Relaxed structures: I4/mcm Mo5Si3(110) on I4/mmm ZrH2(101)

3 cells of Mo5Si3(110) on 10 of ZrH2(101), with [1-11] along [010]; the film is strained by +2.9% and −3.5% in the plane and +0.8% along its normal. The learned potential PET-MAD placed the film on the substrate, for up to three pairs of terminations. DFT then relaxed up to 6 Å on each side of the interface, with the rest of the substrate held and the rest of the film rigid, and the same atoms of each slab alone.

The strained slab of I4/mcm Mo5Si3(110) alone (60 Mo and 36 Si atoms), relaxed in r2SCAN+rVV10:
96
Lattice="-3.6955 -5.9639 0 12.9547 -5.9639 0 0 0 25.92" pbc="T T F"
Si 2.081 -8.572 6.711
Si 10.407 -8.571 6.721
Si 0.539 -6.583 6.721
Si 8.863 -6.584 6.711
Si -1.005 -4.596 6.711
Si 7.321 -4.595 6.721
Si 8.559 -11.555 7.611
Si 5.473 -7.579 7.611
Si 2.387 -3.603 7.611
Mo 5.991 -10.353 7.684
Mo 8.042 -8.78 7.684
Mo -1.826 -6.792 7.684
Mo 2.904 -6.377 7.684
Mo 4.956 -4.804 7.684
Mo -0.182 -2.401 7.684
Mo 3.634 -8.959 8.723
Mo 10.416 -6.971 8.723
Mo 7.31 -6.198 8.722
Mo 0.548 -4.983 8.723
Mo -2.558 -4.21 8.722
Mo 4.224 -2.222 8.722
Mo 7.812 -10.58 10.028
Mo 6.219 -8.552 10.029
Si 8.751 -8.236 10.046
Si 2.194 -6.92 10.047
Mo 4.726 -6.605 10.028
Si -1.117 -6.248 10.046
Si 8.975 -4.932 10.046
Mo 3.132 -4.576 10.029
Si 5.665 -4.26 10.046
Si -0.893 -2.944 10.046
Mo 1.639 -2.629 10.028
Mo 0.046 -0.6 10.029
Mo 3.599 -8.987 11.439
Mo 10.381 -6.999 11.439
Mo 7.346 -6.17 11.438
Mo 0.512 -5.011 11.439
Mo -2.522 -4.182 11.438
Mo 4.259 -2.194 11.438
Si 8.557 -11.552 12.318
Si 5.471 -7.576 12.318
Si 2.384 -3.6 12.318
Mo 5.978 -10.353 12.444
Mo 8.053 -8.781 12.442
Mo -1.815 -6.793 12.442
Mo 2.892 -6.377 12.444
Mo 4.967 -4.805 12.442
Mo -0.195 -2.401 12.444
Si 2.079 -8.572 13.468
Si 10.405 -8.572 13.466
Si 0.537 -6.583 13.466
Si 8.86 -6.584 13.468
Si -1.008 -4.596 13.468
Si 7.319 -4.596 13.466
Mo 9.602 -10.767 14.492
Mo 4.43 -8.367 14.491
Mo 6.515 -6.791 14.492
Mo 11.212 -6.379 14.491
Mo 1.343 -4.391 14.491
Mo 3.429 -2.815 14.492
Si 7.015 -9.563 14.584
Si 3.928 -5.587 14.584
Si 0.842 -1.611 14.584
Mo 8.872 -8.159 15.512
Mo 2.076 -6.997 15.507
Mo -0.996 -6.171 15.512
Mo 8.858 -5.01 15.507
Mo 5.786 -4.183 15.512
Mo -1.011 -3.022 15.507
Mo 7.77 -10.542 16.879
Si 10.31 -10.195 16.853
Si 3.729 -8.938 16.855
Mo 6.266 -8.591 16.882
Si 10.511 -6.95 16.855
Mo 4.683 -6.566 16.879
Si 7.224 -6.219 16.853
Si 0.643 -4.962 16.855
Mo 3.179 -4.615 16.882
Mo 1.597 -2.59 16.879
Si 4.138 -2.243 16.853
Mo 0.093 -0.64 16.882
Mo 8.862 -8.161 18.249
Mo 2.097 -7.001 18.246
Mo -1.006 -6.173 18.249
Mo 8.879 -5.013 18.246
Mo 5.776 -4.185 18.249
Mo -0.989 -3.025 18.246
Mo 9.529 -10.817 19.083
Mo 4.516 -8.327 19.088
Mo 6.443 -6.841 19.083
Mo 11.297 -6.339 19.088
Mo 1.429 -4.351 19.088
Mo 3.357 -2.865 19.083
Si 7.025 -9.573 19.294
Si 3.939 -5.598 19.294
Si 0.853 -1.622 19.294
